Relaxed structures: Pnma PtSi(100) on Pmc21 AlInN2(100) [wurtzite (11-20)]

3 cells of PtSi(100) on 2 of AlInN2(100), with [001] along [010]; the film is strained by −0.8% and −2.9% in the plane and +2.0% along its normal. The learned potential PET-MAD placed the film on the substrate, for up to three pairs of terminations. DFT then relaxed up to 6 Å on each side of the interface, with the rest of the substrate held and the rest of the film rigid, and the same atoms of each slab alone.

The interface (24 Al, 24 In, 48 N, 30 Pt and 30 Si atoms), relaxed in r2SCAN+rVV10:
156
Lattice="0 5.7621 0 -10.7364 0 0 0 0 46.08" pbc="T T F"
N -8.913 2.096 6.516
N -3.545 2.096 6.516
N -6.229 3.668 6.515
N -0.86 3.668 6.515
Al -10.662 2.176 6.83
Al -5.294 2.176 6.83
Al -7.977 3.588 6.83
Al -2.609 3.588 6.83
In -8.078 0.976 8.101
In -2.71 0.976 8.101
In -5.394 4.79 8.101
In -0.026 4.79 8.101
N -5.904 1.093 8.223
N -0.536 1.093 8.223
N -8.587 4.671 8.223
N -3.219 4.671 8.223
N -8.835 2.084 9.811
N -3.467 2.084 9.811
N -6.149 3.679 9.81
N -0.781 3.679 9.81
Al -10.721 1.969 9.859
Al -5.353 1.969 9.859
Al -8.036 3.794 9.859
Al -2.668 3.794 9.859
In -8.048 1.014 11.472
In -2.68 1.014 11.472
N -5.867 1.093 11.472
N -0.499 1.093 11.472
In -10.732 4.748 11.472
N -8.551 4.669 11.472
In -5.364 4.748 11.472
N -3.183 4.669 11.472
Al -10.725 1.957 13.116
Al -5.357 1.957 13.116
N -8.849 2.109 13.116
N -3.481 2.109 13.116
N -6.165 3.653 13.116
N -0.796 3.653 13.116
Al -8.041 3.805 13.116
Al -2.673 3.805 13.116
In -8.048 1.014 14.76
In -2.68 1.014 14.76
N -5.867 1.093 14.76
N -0.499 1.093 14.76
In -10.732 4.748 14.76
N -8.551 4.669 14.76
In -5.364 4.748 14.76
N -3.183 4.669 14.76
Al -10.725 1.957 16.404
Al -5.357 1.957 16.404
N -8.849 2.109 16.404
N -3.481 2.109 16.404
N -6.165 3.653 16.404
N -0.796 3.653 16.404
Al -8.041 3.805 16.404
Al -2.673 3.805 16.404
In -8.048 1.014 18.048
In -2.68 1.014 18.048
N -5.867 1.093 18.048
N -0.499 1.093 18.048
In -10.732 4.748 18.048
N -8.551 4.669 18.048
In -5.364 4.748 18.048
N -3.183 4.669 18.048
Al -10.725 1.957 19.692
Al -5.357 1.957 19.692
N -8.849 2.109 19.692
N -3.481 2.109 19.692
N -6.165 3.653 19.692
N -0.796 3.653 19.692
Al -8.041 3.805 19.692
Al -2.673 3.805 19.692
N -5.896 1.119 21.305
N -0.514 1.076 21.274
N -3.242 4.666 21.31
In -10.716 4.762 21.3
In -8.065 1.007 21.371
In -2.696 0.996 21.361
N -8.534 4.646 21.35
In -5.415 4.771 21.388
Al -5.389 1.989 22.919
Al -0.023 1.961 22.89
N -0.853 3.637 22.866
Al -2.728 3.761 22.895
N -8.868 2.064 23.05
N -3.512 2.061 23.032
Al -8.043 3.758 22.984
N -6.151 3.718 23.127
N -6.045 1.071 24.397
N -0.612 1.067 24.39
N -8.708 4.609 24.537
N -3.168 4.63 24.543
In -0.227 4.785 24.521
In -2.724 1.056 24.802
In -8.345 1.003 24.86
In -5.453 4.725 24.972
Si -5.737 1.822 25.917
Si -2.475 3.954 26.021
Si -9.011 3.878 26.105
Pt -0.356 2.518 26.194
Pt -3.714 2.247 27.062
Pt -7.677 2.284 27.186
Pt -9.484 0.05 27.491
Pt -1.967 0.016 27.5
Pt -5.709 0.085 27.522
Si -0.351 4.13 27.913
Si -3.889 4.524 28.122
Si -7.554 4.565 28.151
Si -2.157 1.769 29.128
Si -9.384 1.76 29.162
Si -5.78 1.765 29.174
Pt -3.992 3.084 30.033
Pt -7.566 3.086 30.072
Pt -0.401 3.102 30.068
Pt -9.314 5.306 30.266
Pt -5.775 5.302 30.274
Pt -2.22 5.306 30.267
Si -7.552 0.845 31.142
Si -0.4 0.829 31.104
Si -3.98 0.854 31.127
Si -9.333 3.68 32.007
Si -5.754 3.68 32.007
Si -2.175 3.68 32.007
Pt -9.333 0.176 33.04
Pt -5.754 0.176 33.04
Pt -2.175 0.176 33.04
Pt -7.543 2.381 32.97
Pt -3.964 2.381 32.97
Pt -0.385 2.381 32.97
Si -7.543 4.639 34.004
Si -3.965 4.639 34.004
Si -0.386 4.639 34.004
Si -9.34 1.712 34.905
Si -5.761 1.712 34.905
Si -2.182 1.712 34.905
Pt -7.551 3.024 35.791
Pt -3.973 3.024 35.791
Pt -0.394 3.024 35.791
Pt -9.339 5.225 35.886
Pt -5.76 5.225 35.886
Pt -2.181 5.225 35.886
Si -7.547 0.785 36.913
Si -3.968 0.785 36.913
Si -0.39 0.785 36.913
Si -9.341 3.704 37.801
Si -5.763 3.704 37.801
Si -2.184 3.704 37.801
Pt -7.553 2.459 38.658
Pt -3.974 2.459 38.658
Pt -0.396 2.459 38.658
Pt -9.346 0.173 38.768
Pt -5.767 0.173 38.768
Pt -2.188 0.173 38.768
Si -7.556 4.653 39.604
Si -3.977 4.653 39.604
Si -0.398 4.653 39.604

The strained slab of Pnma PtSi(100) alone (30 Pt and 30 Si atoms), relaxed in r2SCAN+rVV10:
60
Lattice="0 5.7621 0 -10.7364 0 0 0 0 26.88" pbc="T T F"
Si -9.308 3.623 6.768
Si -5.729 3.624 6.769
Si -2.15 3.624 6.768
Pt -7.518 2.316 7.59
Pt -3.939 2.316 7.59
Pt -0.36 2.316 7.589
Pt -9.308 0.014 7.841
Pt -5.729 0.013 7.841
Pt -2.15 0.013 7.841
Si -7.519 4.514 8.629
Si -3.94 4.514 8.629
Si -0.361 4.513 8.628
Si -9.314 1.792 9.482
Si -5.735 1.792 9.482
Si -2.156 1.792 9.482
Pt -7.527 3.105 10.571
Pt -3.948 3.105 10.571
Pt -0.369 3.105 10.571
Pt -9.317 5.315 10.681
Pt -5.738 5.315 10.681
Pt -2.159 5.315 10.681
Si -7.526 0.854 11.537
Si -3.947 0.854 11.537
Si -0.368 0.854 11.536
Si -9.309 3.684 12.438
Si -5.731 3.684 12.438
Si -2.152 3.684 12.438
Pt -7.519 2.385 13.4
Pt -3.941 2.385 13.4
Pt -0.362 2.385 13.4
Pt -9.31 0.18 13.471
Pt -5.731 0.18 13.471
Pt -2.152 0.18 13.471
Si -7.52 4.644 14.435
Si -3.942 4.644 14.435
Si -0.363 4.644 14.435
Si -9.317 1.716 15.336
Si -5.738 1.716 15.336
Si -2.159 1.716 15.336
Pt -7.528 3.028 16.222
Pt -3.95 3.028 16.222
Pt -0.371 3.028 16.222
Pt -9.316 5.229 16.316
Pt -5.737 5.229 16.316
Pt -2.158 5.229 16.316
Si -7.524 0.789 17.344
Si -3.945 0.789 17.344
Si -0.366 0.789 17.344
Si -9.318 3.708 18.232
Si -5.739 3.708 18.232
Si -2.161 3.708 18.232
Pt -7.53 2.463 19.088
Pt -3.951 2.463 19.088
Pt -0.372 2.463 19.088
Pt -9.323 0.177 19.199
Pt -5.744 0.177 19.199
Pt -2.165 0.177 19.199
Si -7.532 4.657 20.035
Si -3.954 4.657 20.035
Si -0.375 4.657 20.035

The interface (24 Al, 24 In, 48 N, 30 Pt and 30 Si atoms), relaxed in r2SCAN+rVV10:
156
Lattice="0 5.7621 0 -10.7364 0 0 0 0 46.08" pbc="T T F"
N -5.925 1.071 6.636
N -0.557 1.071 6.636
N -8.611 4.695 6.639
N -3.243 4.695 6.639
In -7.981 0.914 6.678
In -2.613 0.914 6.678
In -10.666 4.851 6.676
In -5.298 4.851 6.676
Al -5.379 1.951 8.198
Al -0.011 1.951 8.198
N -8.867 2.113 8.182
N -3.499 2.113 8.182
N -6.182 3.653 8.181
N -0.814 3.653 8.181
Al -8.063 3.813 8.198
Al -2.695 3.813 8.198
In -8.062 1.01 9.861
In -2.693 1.01 9.861
N -5.878 1.095 9.864
N -0.51 1.095 9.864
N -8.561 4.669 9.866
N -3.193 4.669 9.866
In -5.377 4.753 9.862
In -0.009 4.753 9.862
Al -10.725 1.957 11.497
Al -5.357 1.957 11.497
N -8.849 2.109 11.497
N -3.481 2.109 11.497
N -6.165 3.653 11.497
N -0.796 3.653 11.497
Al -8.041 3.805 11.497
Al -2.673 3.805 11.497
In -8.048 1.014 13.141
In -2.68 1.014 13.141
N -5.867 1.093 13.141
N -0.499 1.093 13.141
In -10.732 4.748 13.141
N -8.551 4.669 13.141
In -5.364 4.748 13.141
N -3.183 4.669 13.141
Al -10.725 1.957 14.785
Al -5.357 1.957 14.785
N -8.849 2.109 14.785
N -3.481 2.109 14.785
N -6.165 3.653 14.785
N -0.796 3.653 14.785
Al -8.041 3.805 14.785
Al -2.673 3.805 14.785
In -8.048 1.014 16.429
In -2.68 1.014 16.429
N -5.867 1.093 16.429
N -0.499 1.093 16.429
In -10.732 4.748 16.429
N -8.551 4.669 16.429
In -5.364 4.748 16.429
N -3.183 4.669 16.429
Al -10.725 1.957 18.073
Al -5.357 1.957 18.073
N -8.849 2.109 18.073
N -3.481 2.109 18.073
N -6.165 3.653 18.073
N -0.796 3.653 18.073
Al -8.041 3.805 18.073
Al -2.673 3.805 18.073
In -8.048 1.014 19.717
In -2.68 1.014 19.717
N -5.867 1.093 19.717
N -0.499 1.093 19.717
In -10.732 4.748 19.717
N -8.551 4.669 19.717
In -5.364 4.748 19.717
N -3.183 4.669 19.717
Al -10.729 1.967 21.309
Al -5.35 1.984 21.3
N -8.853 2.103 21.352
N -3.464 2.092 21.395
N -6.158 3.681 21.368
N -0.778 3.675 21.408
Al -8.046 3.793 21.378
Al -2.657 3.794 21.394
N -5.926 1.078 22.844
In -8.075 0.909 22.918
N -0.503 1.037 22.868
In -2.661 0.97 23.049
In -5.339 4.777 23.042
N -8.616 4.607 23.054
N -3.161 4.618 23.099
In -0.058 4.71 23.176
Al -10.707 1.899 24.436
Al -5.511 2.024 24.383
N -8.794 2.009 24.614
N -6.21 3.69 24.606
N -3.622 2.022 24.668
Al -8.037 3.781 24.694
N -0.852 3.472 24.757
Al -2.693 3.756 24.798
Si -8.033 1.262 26.024
Pt -6.032 5.649 26.144
Si -3.936 1.127 26.153
Si -0.563 0.639 26.349
Pt -0.57 3.186 27.123
Pt -2.515 5.32 27.055
Pt -9.305 5.381 27.097
Pt -7.646 3.181 27.399
Pt -4.237 3.156 27.453
Si -5.959 1.595 27.845
Si -9.519 1.918 28.099
Si -2.333 1.92 28.096
Si -0.509 4.833 28.909
Si -7.679 4.896 29.081
Si -4.123 4.893 29.09
Pt -5.901 0.471 29.948
Pt -9.515 0.425 30.014
Pt -2.267 0.418 29.973
Pt -0.523 2.635 30.045
Pt -7.716 2.659 30.179
Pt -4.07 2.652 30.194
Si -9.509 3.943 31.027
Si -2.279 3.946 31.026
Si -5.896 3.954 30.991
Si -7.691 1.031 31.899
Si -4.112 1.031 31.899
Si -0.534 1.031 31.899
Pt -7.692 3.29 32.932
Pt -4.113 3.29 32.932
Pt -0.534 3.29 32.932
Pt -9.48 5.495 32.862
Pt -5.901 5.495 32.862
Pt -2.323 5.495 32.862
Si -9.481 1.991 33.896
Si -5.902 1.991 33.896
Si -2.323 1.991 33.896
Si -7.699 4.826 34.797
Si -4.12 4.826 34.797
Si -0.541 4.826 34.797
Pt -9.489 0.375 35.683
Pt -5.91 0.375 35.683
Pt -2.332 0.375 35.683
Pt -7.697 2.576 35.778
Pt -4.119 2.576 35.778
Pt -0.54 2.576 35.778
Si -9.485 3.899 36.805
Si -5.906 3.899 36.805
Si -2.327 3.899 36.805
Si -7.7 1.056 37.693
Si -4.121 1.056 37.693
Si -0.543 1.056 37.693
Pt -9.491 5.573 38.55
Pt -5.912 5.573 38.55
Pt -2.333 5.573 38.55
Pt -7.704 3.286 38.66
Pt -4.126 3.286 38.66
Pt -0.547 3.286 38.66
Si -9.493 2.005 39.496
Si -5.914 2.005 39.496
Si -2.335 2.005 39.496
